Relaxed structures from a DFT study of MoCl5 adsorbed on hydroxylated wurtzite ZnO(10-10), with 3.0 terminal OH, 3.0 bridging OH and 3.0 H2O per nm²

They can include metastable forms and reference structures, such as a clean host or a free molecule. Learned potentials proposed many of the starting structures, and made any amorphous part.

A slab (Cl5H32MoO80Zn64, net moment 1 μB), relaxed in r2SCAN+rVV10 with the first 88 atoms held:
182
Lattice="12.9027 0 0 0 10.3924 0 0 0 35" pbc="T T F"
H 1.854 4.167 5.003
H 8.318 4.17 5.008
H 1.847 9.373 5
H 8.319 9.37 5.009
H 6.069 4.037 5.57
H 12.515 4.037 5.569
H 6.075 9.238 5.571
H 12.517 9.236 5.568
O 1.286 4.003 5.761
O 5.088 4.026 5.765
O 7.744 4.007 5.762
O 11.533 4.026 5.764
O 1.282 9.206 5.76
O 5.092 9.226 5.764
O 7.747 9.205 5.763
O 11.533 9.224 5.76
H 4.942 3.122 6.176
H 11.389 3.121 6.174
H 4.946 8.321 6.171
H 11.388 8.32 6.169
H 1.544 2.453 6.562
H 7.999 2.456 6.565
H 1.546 7.647 6.561
H 8.002 7.651 6.565
O 4.84 1.925 7.349
O 11.291 1.925 7.347
Zn 1.596 5.087 7.326
Zn 8.048 5.091 7.327
O 4.841 7.121 7.347
O 11.292 7.121 7.347
Zn 1.595 10.286 7.326
Zn 8.048 10.287 7.33
Zn 4.858 0.016 7.388
Zn 11.307 0.016 7.384
O 1.598 1.899 7.387
O 8.049 1.902 7.389
Zn 4.857 5.213 7.388
Zn 11.308 5.212 7.388
O 1.599 7.095 7.386
O 8.051 7.097 7.39
Zn 3.285 2.573 8.286
Zn 6.37 2.577 8.334
Zn 9.738 2.574 8.288
Zn 12.822 2.575 8.333
O 3.223 4.545 8.29
O 9.675 4.546 8.292
Zn 3.287 7.769 8.285
Zn 6.372 7.772 8.333
Zn 9.739 7.77 8.288
Zn 12.823 7.772 8.332
O 3.223 9.742 8.289
O 9.676 9.742 8.292
O 0.008 4.541 8.365
O 6.46 4.542 8.366
O 0.007 9.737 8.365
O 6.46 9.737 8.367
O 3.217 1.942 10.145
O 9.669 1.943 10.146
O 3.217 7.139 10.144
O 9.669 7.139 10.147
O 0 1.941 10.18
O 6.451 1.942 10.181
Zn 0.002 5.164 10.217
Zn 3.221 5.161 10.169
Zn 6.453 5.164 10.218
Zn 9.673 5.161 10.171
O 0 7.138 10.18
O 6.451 7.138 10.181
Zn 0.001 10.359 10.217
Zn 3.221 10.357 10.169
Zn 6.452 10.36 10.218
Zn 9.673 10.357 10.171
Zn 1.617 2.58 11.08
Zn 4.825 2.575 11.082
Zn 8.068 2.58 11.08
Zn 11.278 2.576 11.082
O 1.624 4.546 11.136
O 4.824 4.545 11.131
O 8.075 4.546 11.136
O 11.277 4.545 11.132
Zn 1.617 7.777 11.079
Zn 4.826 7.771 11.081
Zn 8.068 7.777 11.08
Zn 11.279 7.772 11.082
O 1.623 9.742 11.136
O 4.824 9.74 11.131
O 8.075 9.743 11.136
O 11.276 9.74 11.132
Zn 8.078 0.004 12.982
O 1.605 1.961 12.951
O 4.837 1.963 12.958
O 8.054 1.976 12.955
O 11.288 1.964 12.953
Zn 1.611 5.192 12.983
Zn 4.833 5.19 12.978
Zn 8.059 5.195 12.987
Zn 11.285 5.185 12.985
O 1.629 7.159 12.961
O 4.833 7.157 12.962
O 8.045 7.162 12.96
O 11.282 7.156 12.952
Zn 1.616 10.383 12.989
Zn 4.831 10.379 12.983
Zn 11.289 10.385 12.981
Zn -0.001 2.57 13.911
Zn 3.215 2.572 13.892
Zn 6.447 2.581 13.908
Zn 9.672 2.601 13.882
O 0.002 4.546 13.902
O 3.227 4.553 13.918
O 6.441 4.563 13.934
O 9.666 4.577 13.925
Zn 0.003 7.787 13.877
Zn 3.234 7.77 13.94
Zn 6.435 7.793 13.916
Zn 9.666 7.777 13.891
O 3.221 9.74 13.905
O 9.678 9.748 13.905
O 0.001 9.762 13.91
O 6.463 9.764 13.886
Zn 9.778 0.015 15.748
O 3.202 1.951 15.736
O 9.675 1.977 15.721
Zn 3.182 5.206 15.74
Zn 6.431 5.255 15.749
O 12.887 7.137 15.721
Zn 6.411 10.376 15.744
Zn 12.832 0.004 15.773
O 6.448 1.97 15.78
O 12.891 1.973 15.787
Zn 9.754 5.2 15.781
Zn 12.843 5.168 15.756
O 3.241 7.141 15.812
O 6.419 7.192 15.794
O 9.649 7.161 15.761
Zn 3.29 10.361 15.76
O 1.596 9.689 16.649
O 8.088 9.751 16.648
Zn 4.826 2.446 16.746
Zn 11.272 2.632 16.723
O 1.602 4.486 16.696
O 4.808 4.452 16.662
O 8.061 4.494 16.653
O 11.293 4.552 16.746
Zn 8.037 7.763 16.718
Zn 11.292 7.829 16.669
O 11.296 9.728 16.723
O 4.871 9.754 16.666
Zn 1.607 2.493 16.794
Zn 8.07 2.462 16.774
Zn 1.575 7.696 16.762
Zn 4.758 7.854 16.918
H 1.579 5.123 17.506
H 1.659 10.197 17.502
H 8.133 10.283 17.496
H 4.9 4.785 17.573
H 7.991 4.766 17.588
H 11.365 5.671 17.832
H 4.693 0.435 17.941
H 11.213 0.55 17.943
O 1.897 1.371 18.318
O 8.425 1.365 18.303
O 11.046 1.454 18.328
O 1.558 6.473 18.268
O 5.522 6.579 18.348
O 11.441 6.589 18.286
O 4.528 1.335 18.355
H 3.539 1.35 18.535
H 10.054 1.441 18.51
O 3.392 8.291 18.599
H 0.739 6.523 18.774
Cl 8.383 7.049 18.843
H 2.835 7.511 18.845
H 10.664 6.669 18.863
H 1.366 1.537 19.101
H 7.897 1.569 19.082
Cl 6.527 3.938 19.288
H 3.953 8.503 19.369
Mo 6.047 6.255 19.975
Cl 5.725 8.49 20.661
Cl 4.106 5.579 20.942
Cl 7.542 5.912 21.713

A slab (Cl5H32MoO80Zn64, net moment 1 μB), relaxed in r2SCAN+rVV10 with the first 88 atoms held:
182
Lattice="12.9027 0 0 0 10.3924 0 0 0 35" pbc="T T F"
H 1.854 4.167 5.003
H 8.318 4.17 5.008
H 1.847 9.373 5
H 8.319 9.37 5.009
H 6.069 4.037 5.57
H 12.515 4.037 5.569
H 6.075 9.238 5.571
H 12.517 9.236 5.568
O 1.286 4.003 5.761
O 5.088 4.026 5.765
O 7.744 4.007 5.762
O 11.533 4.026 5.764
O 1.282 9.206 5.76
O 5.092 9.226 5.764
O 7.747 9.205 5.763
O 11.533 9.224 5.76
H 4.942 3.122 6.176
H 11.389 3.121 6.174
H 4.946 8.321 6.171
H 11.388 8.32 6.169
H 1.544 2.453 6.562
H 7.999 2.456 6.565
H 1.546 7.647 6.561
H 8.002 7.651 6.565
O 4.84 1.925 7.349
O 11.291 1.925 7.347
Zn 1.596 5.087 7.326
Zn 8.048 5.091 7.327
O 4.841 7.121 7.347
O 11.292 7.121 7.347
Zn 1.595 10.286 7.326
Zn 8.048 10.287 7.33
Zn 4.858 0.016 7.388
Zn 11.307 0.016 7.384
O 1.598 1.899 7.387
O 8.049 1.902 7.389
Zn 4.857 5.213 7.388
Zn 11.308 5.212 7.388
O 1.599 7.095 7.386
O 8.051 7.097 7.39
Zn 3.285 2.573 8.286
Zn 6.37 2.577 8.334
Zn 9.738 2.574 8.288
Zn 12.822 2.575 8.333
O 3.223 4.545 8.29
O 9.675 4.546 8.292
Zn 3.287 7.769 8.285
Zn 6.372 7.772 8.333
Zn 9.739 7.77 8.288
Zn 12.823 7.772 8.332
O 3.223 9.742 8.289
O 9.676 9.742 8.292
O 0.008 4.541 8.365
O 6.46 4.542 8.366
O 0.007 9.737 8.365
O 6.46 9.737 8.367
O 3.217 1.942 10.145
O 9.669 1.943 10.146
O 3.217 7.139 10.144
O 9.669 7.139 10.147
O 0 1.941 10.18
O 6.451 1.942 10.181
Zn 0.002 5.164 10.217
Zn 3.221 5.161 10.169
Zn 6.453 5.164 10.218
Zn 9.673 5.161 10.171
O 0 7.138 10.18
O 6.451 7.138 10.181
Zn 0.001 10.359 10.217
Zn 3.221 10.357 10.169
Zn 6.452 10.36 10.218
Zn 9.673 10.357 10.171
Zn 1.617 2.58 11.08
Zn 4.825 2.575 11.082
Zn 8.068 2.58 11.08
Zn 11.278 2.576 11.082
O 1.624 4.546 11.136
O 4.824 4.545 11.131
O 8.075 4.546 11.136
O 11.277 4.545 11.132
Zn 1.617 7.777 11.079
Zn 4.826 7.771 11.081
Zn 8.068 7.777 11.08
Zn 11.279 7.772 11.082
O 1.623 9.742 11.136
O 4.824 9.74 11.131
O 8.075 9.743 11.136
O 11.276 9.74 11.132
O 8.054 1.957 12.942
O 1.59 7.157 12.948
O 8.053 7.173 12.949
O 1.615 1.96 12.963
O 4.826 1.962 12.971
O 11.306 1.964 12.961
Zn 1.605 5.183 12.989
Zn 4.83 5.176 12.988
Zn 8.079 5.206 12.976
Zn 11.292 5.185 12.984
O 4.841 7.156 12.957
O 11.29 7.159 12.955
Zn 1.601 10.388 12.983
Zn 4.84 10.387 12.982
Zn 8.054 10.386 12.987
Zn 11.288 10.385 12.985
Zn 0.014 2.578 13.932
Zn 3.213 2.56 13.943
Zn 6.455 2.599 13.893
Zn 9.668 2.591 13.868
O 3.212 4.528 13.893
O 6.469 4.569 13.881
O 9.674 4.564 13.907
O 12.9 4.554 13.917
Zn 3.21 7.773 13.86
Zn 6.453 7.782 13.907
Zn 9.671 7.781 13.885
Zn 12.893 7.78 13.915
O 0.002 9.76 13.933
O 3.221 9.751 13.912
O 6.443 9.762 13.947
O 9.666 9.754 13.901
O 9.657 1.955 15.707
Zn 3.274 5.152 15.745
Zn 6.45 5.176 15.744
O 3.186 7.13 15.697
O 9.647 7.17 15.731
Zn 3.204 10.386 15.738
Zn 9.729 10.388 15.745
Zn 12.82 0.016 15.787
Zn 6.453 0.062 15.777
O 3.195 1.93 15.836
O 0.052 1.977 15.812
O 6.471 1.998 15.757
Zn 9.746 5.205 15.759
Zn 12.811 5.184 15.776
O 6.483 7.162 15.776
O 12.871 7.157 15.782
Zn 11.266 2.631 16.645
O 4.873 4.567 16.617
O 4.836 9.598 16.615
O 1.583 4.543 16.672
O 8.087 4.513 16.702
O 11.273 4.532 16.725
Zn 4.816 7.599 16.672
Zn 11.255 7.826 16.715
O 1.59 9.656 16.678
O 8.054 9.728 16.735
O 11.271 9.738 16.718
Zn 8.075 2.514 16.799
Zn 4.82 2.672 16.751
Zn 1.599 7.636 16.757
Zn 8.075 7.717 16.803
Zn 1.644 2.551 16.92
H 1.657 5.088 17.508
H 8.118 5.067 17.531
H 4.72 9.891 17.543
H 1.654 9.996 17.591
H 8.145 10.284 17.559
H 11.162 0.5 17.827
H 11.179 5.742 17.94
H 4.731 5.662 18.017
O 5.354 1.395 18.19
O 8.538 1.444 18.323
O 11.076 1.41 18.27
O 1.938 6.587 18.315
O 8.378 6.608 18.333
O 11.022 6.649 18.327
O 4.579 6.584 18.354
O 0.817 1.459 18.493
H 10.068 1.464 18.487
H 10.038 6.651 18.527
H 3.595 6.609 18.555
H 12.761 1.514 18.711
Cl 3.224 3.135 18.935
H 8.04 1.641 19.128
H 1.433 6.774 19.112
H 7.832 6.76 19.111
H 1.345 1.586 19.296
Cl 3.348 9.901 19.303
Mo 4.947 1.344 19.884
Cl 6.415 3.08 20.436
Cl 6.414 10.148 20.638
Cl 3.649 1.665 21.77

A slab (Cl5H32MoO80Zn64, net moment 1 μB), relaxed in r2SCAN+rVV10 with the first 88 atoms held:
182
Lattice="12.9027 0 0 0 10.3924 0 0 0 35" pbc="T T F"
H 1.854 4.167 5.003
H 8.318 4.17 5.008
H 1.847 9.373 5
H 8.319 9.37 5.009
H 6.069 4.037 5.57
H 12.515 4.037 5.569
H 6.075 9.238 5.571
H 12.517 9.236 5.568
O 1.286 4.003 5.761
O 5.088 4.026 5.765
O 7.744 4.007 5.762
O 11.533 4.026 5.764
O 1.282 9.206 5.76
O 5.092 9.226 5.764
O 7.747 9.205 5.763
O 11.533 9.224 5.76
H 4.942 3.122 6.176
H 11.389 3.121 6.174
H 4.946 8.321 6.171
H 11.388 8.32 6.169
H 1.544 2.453 6.562
H 7.999 2.456 6.565
H 1.546 7.647 6.561
H 8.002 7.651 6.565
O 4.84 1.925 7.349
O 11.291 1.925 7.347
Zn 1.596 5.087 7.326
Zn 8.048 5.091 7.327
O 4.841 7.121 7.347
O 11.292 7.121 7.347
Zn 1.595 10.286 7.326
Zn 8.048 10.287 7.33
Zn 4.858 0.016 7.388
Zn 11.307 0.016 7.384
O 1.598 1.899 7.387
O 8.049 1.902 7.389
Zn 4.857 5.213 7.388
Zn 11.308 5.212 7.388
O 1.599 7.095 7.386
O 8.051 7.097 7.39
Zn 3.285 2.573 8.286
Zn 6.37 2.577 8.334
Zn 9.738 2.574 8.288
Zn 12.822 2.575 8.333
O 3.223 4.545 8.29
O 9.675 4.546 8.292
Zn 3.287 7.769 8.285
Zn 6.372 7.772 8.333
Zn 9.739 7.77 8.288
Zn 12.823 7.772 8.332
O 3.223 9.742 8.289
O 9.676 9.742 8.292
O 0.008 4.541 8.365
O 6.46 4.542 8.366
O 0.007 9.737 8.365
O 6.46 9.737 8.367
O 3.217 1.942 10.145
O 9.669 1.943 10.146
O 3.217 7.139 10.144
O 9.669 7.139 10.147
O 0 1.941 10.18
O 6.451 1.942 10.181
Zn 0.002 5.164 10.217
Zn 3.221 5.161 10.169
Zn 6.453 5.164 10.218
Zn 9.673 5.161 10.171
O 0 7.138 10.18
O 6.451 7.138 10.181
Zn 0.001 10.359 10.217
Zn 3.221 10.357 10.169
Zn 6.452 10.36 10.218
Zn 9.673 10.357 10.171
Zn 1.617 2.58 11.08
Zn 4.825 2.575 11.082
Zn 8.068 2.58 11.08
Zn 11.278 2.576 11.082
O 1.624 4.546 11.136
O 4.824 4.545 11.131
O 8.075 4.546 11.136
O 11.277 4.545 11.132
Zn 1.617 7.777 11.079
Zn 4.826 7.771 11.081
Zn 8.068 7.777 11.08
Zn 11.279 7.772 11.082
O 1.623 9.742 11.136
O 4.824 9.74 11.131
O 8.075 9.743 11.136
O 11.276 9.74 11.132
O 1.605 7.155 12.946
O 1.582 1.957 12.955
O 4.824 1.959 12.953
O 8.062 1.963 12.951
O 11.298 1.96 12.969
Zn 1.613 5.185 12.988
Zn 4.828 5.185 12.984
Zn 8.047 5.206 12.976
Zn 11.3 5.181 12.988
O 4.838 7.157 12.954
O 8.052 7.175 12.952
O 11.291 7.161 12.961
Zn 1.616 10.385 12.985
Zn 4.839 10.38 12.984
Zn 8.077 10.39 12.987
Zn 11.293 10.384 12.987
Zn 3.195 2.58 13.893
Zn 6.442 2.591 13.873
Zn 9.678 2.592 13.887
O 0.01 4.545 13.914
O 3.22 4.552 13.906
O 6.45 4.567 13.919
O 9.658 4.557 13.862
Zn 0.009 7.76 13.911
Zn 3.216 7.776 13.89
Zn 6.442 7.776 13.91
Zn 9.669 7.804 13.869
O 0.001 9.742 13.927
O 3.224 9.75 13.906
O 6.468 9.752 13.912
Zn 12.901 2.57 13.961
O 9.682 9.782 13.959
O 6.441 1.949 15.736
O 3.168 1.959 15.733
Zn 9.706 5.19 15.702
O 3.206 7.145 15.728
O 9.63 7.166 15.707
Zn 0.044 0.006 15.756
Zn 3.307 0.005 15.756
Zn 9.707 0.075 15.79
O 12.892 1.942 15.845
O 9.648 2.01 15.763
Zn 12.876 5.138 15.79
Zn 3.285 5.179 15.763
Zn 6.359 5.208 15.776
O 0.03 7.129 15.778
O 6.437 7.178 15.789
Zn 6.388 10.377 15.758
Zn 4.79 2.63 16.634
O 11.25 4.574 16.62
O 11.302 9.601 16.623
Zn 8.037 2.572 16.681
O 1.637 4.482 16.708
O 4.834 4.529 16.719
O 8.049 4.554 16.683
Zn 11.278 7.6 16.674
Zn 4.798 7.817 16.717
O 1.643 9.679 16.691
O 4.854 9.728 16.712
O 8.082 9.718 16.749
Zn 11.319 2.679 16.849
Zn 1.628 7.684 16.804
Zn 8.056 7.676 16.774
Zn 1.593 2.476 16.939
H 1.664 5.038 17.535
H 8.113 5.095 17.521
H 1.757 10.223 17.525
H 11.43 9.857 17.565
H 8.062 10.1 17.643
H 4.866 0.511 17.83
H 4.729 5.736 17.942
H 11.168 5.66 17.998
O 10.52 1.378 18.197
O 2.258 1.288 18.316
O 4.783 1.419 18.269
O 1.935 6.584 18.335
O 4.57 6.642 18.329
O 8.38 6.608 18.327
O 7.505 1.76 18.449
O 11.024 6.58 18.353
H 3.777 1.419 18.506
H 3.584 6.639 18.529
H 10.043 6.609 18.559
H 6.545 1.734 18.656
Cl 12.637 3.042 19.027
H 1.713 1.36 19.109
H 1.381 6.742 19.106
H 7.865 6.78 19.12
H 7.997 2.102 19.237
Cl 12.495 9.858 19.402
Mo 10.907 1.252 19.893
Cl 9.381 3.023 20.436
Cl 9.357 10.059 20.523
Cl 12.04 1.627 21.862

A slab (Cl5H32MoO80Zn64, net moment 1 μB), relaxed in r2SCAN+rVV10 with the first 88 atoms held:
182
Lattice="12.9027 0 0 0 10.3924 0 0 0 35" pbc="T T F"
H 1.854 4.167 5.003
H 8.318 4.17 5.008
H 1.847 9.373 5
H 8.319 9.37 5.009
H 6.069 4.037 5.57
H 12.515 4.037 5.569
H 6.075 9.238 5.571
H 12.517 9.236 5.568
O 1.286 4.003 5.761
O 5.088 4.026 5.765
O 7.744 4.007 5.762
O 11.533 4.026 5.764
O 1.282 9.206 5.76
O 5.092 9.226 5.764
O 7.747 9.205 5.763
O 11.533 9.224 5.76
H 4.942 3.122 6.176
H 11.389 3.121 6.174
H 4.946 8.321 6.171
H 11.388 8.32 6.169
H 1.544 2.453 6.562
H 7.999 2.456 6.565
H 1.546 7.647 6.561
H 8.002 7.651 6.565
O 4.84 1.925 7.349
O 11.291 1.925 7.347
Zn 1.596 5.087 7.326
Zn 8.048 5.091 7.327
O 4.841 7.121 7.347
O 11.292 7.121 7.347
Zn 1.595 10.286 7.326
Zn 8.048 10.287 7.33
Zn 4.858 0.016 7.388
Zn 11.307 0.016 7.384
O 1.598 1.899 7.387
O 8.049 1.902 7.389
Zn 4.857 5.213 7.388
Zn 11.308 5.212 7.388
O 1.599 7.095 7.386
O 8.051 7.097 7.39
Zn 3.285 2.573 8.286
Zn 6.37 2.577 8.334
Zn 9.738 2.574 8.288
Zn 12.822 2.575 8.333
O 3.223 4.545 8.29
O 9.675 4.546 8.292
Zn 3.287 7.769 8.285
Zn 6.372 7.772 8.333
Zn 9.739 7.77 8.288
Zn 12.823 7.772 8.332
O 3.223 9.742 8.289
O 9.676 9.742 8.292
O 0.008 4.541 8.365
O 6.46 4.542 8.366
O 0.007 9.737 8.365
O 6.46 9.737 8.367
O 3.217 1.942 10.145
O 9.669 1.943 10.146
O 3.217 7.139 10.144
O 9.669 7.139 10.147
O 0 1.941 10.18
O 6.451 1.942 10.181
Zn 0.002 5.164 10.217
Zn 3.221 5.161 10.169
Zn 6.453 5.164 10.218
Zn 9.673 5.161 10.171
O 0 7.138 10.18
O 6.451 7.138 10.181
Zn 0.001 10.359 10.217
Zn 3.221 10.357 10.169
Zn 6.452 10.36 10.218
Zn 9.673 10.357 10.171
Zn 1.617 2.58 11.08
Zn 4.825 2.575 11.082
Zn 8.068 2.58 11.08
Zn 11.278 2.576 11.082
O 1.624 4.546 11.136
O 4.824 4.545 11.131
O 8.075 4.546 11.136
O 11.277 4.545 11.132
Zn 1.617 7.777 11.079
Zn 4.826 7.771 11.081
Zn 8.068 7.777 11.08
Zn 11.279 7.772 11.082
O 1.623 9.742 11.136
O 4.824 9.74 11.131
O 8.075 9.743 11.136
O 11.276 9.74 11.132
O 1.605 1.958 12.947
Zn 8.047 0.009 12.976
O 4.838 1.96 12.955
O 8.051 1.978 12.952
O 11.291 1.964 12.961
Zn 1.616 5.189 12.985
Zn 4.839 5.183 12.984
Zn 8.076 5.194 12.986
Zn 11.293 5.188 12.987
O 1.581 7.153 12.954
O 4.824 7.155 12.953
O 8.062 7.159 12.951
O 11.297 7.156 12.969
Zn 1.613 10.38 12.988
Zn 4.828 10.38 12.984
Zn 11.299 10.377 12.988
Zn 0.009 2.563 13.911
Zn 3.215 2.579 13.89
Zn 6.442 2.578 13.91
Zn 9.668 2.607 13.869
O 0.002 4.545 13.926
O 3.224 4.553 13.905
O 6.468 4.555 13.912
Zn 3.194 7.775 13.891
Zn 6.442 7.786 13.873
Zn 9.678 7.787 13.888
O 0.009 9.74 13.914
O 3.22 9.748 13.906
O 6.45 9.762 13.919
O 9.657 9.753 13.862
O 9.682 4.585 13.959
Zn 12.9 7.766 13.961
O 3.206 1.948 15.728
O 9.63 1.967 15.706
O 6.441 7.144 15.735
O 3.168 7.153 15.732
Zn 9.706 10.383 15.702
Zn 6.358 0.011 15.776
O 0.03 1.931 15.777
O 6.437 1.98 15.789
Zn 0.044 5.202 15.755
Zn 3.307 5.2 15.755
Zn 6.387 5.179 15.758
Zn 9.706 5.271 15.789
O 12.891 7.138 15.846
O 9.648 7.207 15.764
Zn 12.875 10.332 15.79
Zn 3.283 10.374 15.763
O 11.301 4.402 16.617
Zn 4.79 7.825 16.633
O 11.249 9.768 16.622
Zn 11.277 2.402 16.673
Zn 4.797 2.619 16.717
O 1.643 4.482 16.689
O 4.854 4.53 16.712
O 8.082 4.52 16.748
Zn 8.036 7.767 16.682
O 1.636 9.677 16.709
O 4.833 9.724 16.718
O 8.048 9.749 16.684
Zn 1.627 2.487 16.804
Zn 8.056 2.479 16.774
Zn 1.593 7.671 16.936
Zn 11.319 7.872 16.852
H 1.755 5.024 17.524
H 1.663 10.232 17.536
H 8.112 10.29 17.522
H 11.43 4.657 17.559
H 8.062 4.901 17.642
H 4.864 5.705 17.829
H 4.729 0.539 17.942
H 11.167 0.463 17.997
O 10.515 6.566 18.196
O 1.934 1.387 18.335
O 4.569 1.444 18.329
O 8.379 1.41 18.326
O 2.257 6.487 18.316
O 4.782 6.614 18.268
O 11.024 1.383 18.352
O 7.502 6.95 18.447
H 3.584 1.442 18.529
H 3.776 6.615 18.505
H 10.043 1.412 18.558
H 6.542 6.926 18.654
Cl 12.627 8.228 19.034
H 1.381 1.546 19.106
H 7.865 1.584 19.12
H 1.712 6.56 19.109
H 7.995 7.285 19.238
Cl 12.497 4.65 19.39
Mo 10.902 6.428 19.891
Cl 9.357 4.83 20.501
Cl 9.371 8.187 20.455
Cl 12.036 6.788 21.863

A slab (Cl5H32MoO80Zn64, net moment 1 μB), relaxed in r2SCAN+rVV10 with the first 88 atoms held:
182
Lattice="12.9027 0 0 0 10.3924 0 0 0 35" pbc="T T F"
H 1.854 4.167 5.003
H 8.318 4.17 5.008
H 1.847 9.373 5
H 8.319 9.37 5.009
H 6.069 4.037 5.57
H 12.515 4.037 5.569
H 6.075 9.238 5.571
H 12.517 9.236 5.568
O 1.286 4.003 5.761
O 5.088 4.026 5.765
O 7.744 4.007 5.762
O 11.533 4.026 5.764
O 1.282 9.206 5.76
O 5.092 9.226 5.764
O 7.747 9.205 5.763
O 11.533 9.224 5.76
H 4.942 3.122 6.176
H 11.389 3.121 6.174
H 4.946 8.321 6.171
H 11.388 8.32 6.169
H 1.544 2.453 6.562
H 7.999 2.456 6.565
H 1.546 7.647 6.561
H 8.002 7.651 6.565
O 4.84 1.925 7.349
O 11.291 1.925 7.347
Zn 1.596 5.087 7.326
Zn 8.048 5.091 7.327
O 4.841 7.121 7.347
O 11.292 7.121 7.347
Zn 1.595 10.286 7.326
Zn 8.048 10.287 7.33
Zn 4.858 0.016 7.388
Zn 11.307 0.016 7.384
O 1.598 1.899 7.387
O 8.049 1.902 7.389
Zn 4.857 5.213 7.388
Zn 11.308 5.212 7.388
O 1.599 7.095 7.386
O 8.051 7.097 7.39
Zn 3.285 2.573 8.286
Zn 6.37 2.577 8.334
Zn 9.738 2.574 8.288
Zn 12.822 2.575 8.333
O 3.223 4.545 8.29
O 9.675 4.546 8.292
Zn 3.287 7.769 8.285
Zn 6.372 7.772 8.333
Zn 9.739 7.77 8.288
Zn 12.823 7.772 8.332
O 3.223 9.742 8.289
O 9.676 9.742 8.292
O 0.008 4.541 8.365
O 6.46 4.542 8.366
O 0.007 9.737 8.365
O 6.46 9.737 8.367
O 3.217 1.942 10.145
O 9.669 1.943 10.146
O 3.217 7.139 10.144
O 9.669 7.139 10.147
O 0 1.941 10.18
O 6.451 1.942 10.181
Zn 0.002 5.164 10.217
Zn 3.221 5.161 10.169
Zn 6.453 5.164 10.218
Zn 9.673 5.161 10.171
O 0 7.138 10.18
O 6.451 7.138 10.181
Zn 0.001 10.359 10.217
Zn 3.221 10.357 10.169
Zn 6.452 10.36 10.218
Zn 9.673 10.357 10.171
Zn 1.617 2.58 11.08
Zn 4.825 2.575 11.082
Zn 8.068 2.58 11.08
Zn 11.278 2.576 11.082
O 1.624 4.546 11.136
O 4.824 4.545 11.131
O 8.075 4.546 11.136
O 11.277 4.545 11.132
Zn 1.617 7.777 11.079
Zn 4.826 7.771 11.081
Zn 8.068 7.777 11.08
Zn 11.279 7.772 11.082
O 1.623 9.742 11.136
O 4.824 9.74 11.131
O 8.075 9.743 11.136
O 11.276 9.74 11.132
Zn 1.601 0.001 12.982
Zn 8.073 0.002 12.987
O 1.603 1.969 12.954
O 4.845 1.964 12.962
O 8.049 1.972 12.958
O 11.287 1.967 12.958
Zn 1.597 5.192 12.977
Zn 4.841 5.186 12.978
Zn 8.064 5.188 12.987
Zn 11.285 5.183 12.987
O 1.606 7.159 12.951
O 4.843 7.156 12.96
O 8.054 7.157 12.956
O 11.289 7.156 12.957
Zn 4.845 10.383 12.981
Zn 11.286 10.386 12.984
Zn 3.22 2.566 13.899
Zn 6.449 2.564 13.938
Zn 9.666 2.59 13.898
Zn 12.899 2.579 13.918
O 3.219 4.544 13.882
O 6.448 4.548 13.928
O 0.001 4.558 13.923
O 9.669 4.568 13.921
Zn 3.219 7.793 13.877
Zn 6.452 7.789 13.905
Zn 9.671 7.782 13.89
Zn 12.901 7.782 13.904
O 0 9.757 13.912
O 3.218 9.76 13.886
O 6.462 9.76 13.913
O 9.675 9.753 13.91
Zn 3.277 0.007 15.731
O 9.657 1.981 15.741
Zn 3.166 5.209 15.685
O 3.213 7.145 15.726
O 9.662 7.153 15.748
Zn 6.399 0.003 15.774
Zn 9.768 0.023 15.759
Zn 12.839 0.009 15.772
O 0.005 1.979 15.789
O 3.223 1.981 15.757
O 6.44 1.979 15.824
Zn 6.467 5.199 15.752
Zn 9.759 5.189 15.776
Zn 12.829 5.176 15.783
O 0.006 7.143 15.766
O 6.467 7.145 15.784
O 4.793 4.51 16.622
O 4.833 9.699 16.638
Zn 11.276 2.626 16.727
O 1.605 4.494 16.708
O 8.081 4.483 16.688
Zn 4.832 7.804 16.679
Zn 11.287 7.831 16.686
O 1.615 9.704 16.658
O 8.077 9.742 16.668
O 11.3 9.727 16.706
Zn 1.621 2.49 16.822
Zn 4.832 2.502 16.84
O 11.29 4.543 16.751
Zn 1.603 7.728 16.753
Zn 8.083 7.755 16.753
Zn 8.061 2.462 16.856
H 4.731 4.913 17.511
H 1.674 5.045 17.535
H 1.628 10.274 17.494
H 8.147 10.264 17.52
H 8.068 4.907 17.571
H 4.633 0.33 17.861
H 11.271 0.547 17.944
H 11.299 5.701 17.882
O 4.475 1.218 18.309
O 1.811 1.27 18.289
O 8.506 1.333 18.336
O 11.101 1.448 18.33
O 1.937 6.623 18.289
O 11.303 6.621 18.31
O 4.46 6.755 18.335
H 3.499 1.253 18.516
H 10.101 1.423 18.503
H 3.445 6.677 18.505
O 6.281 3.38 18.638
H 10.453 6.687 18.783
Cl 8.138 6.835 18.777
H 1.338 1.478 19.099
H 1.402 6.745 19.079
H 8.107 1.572 19.183
H 4.942 6.714 19.179
Cl 3.467 3.918 19.613
Mo 5.778 3.537 20.25
Cl 5.764 5.684 21.094
Cl 7.918 3.233 21.151
Cl 5.067 1.739 21.458
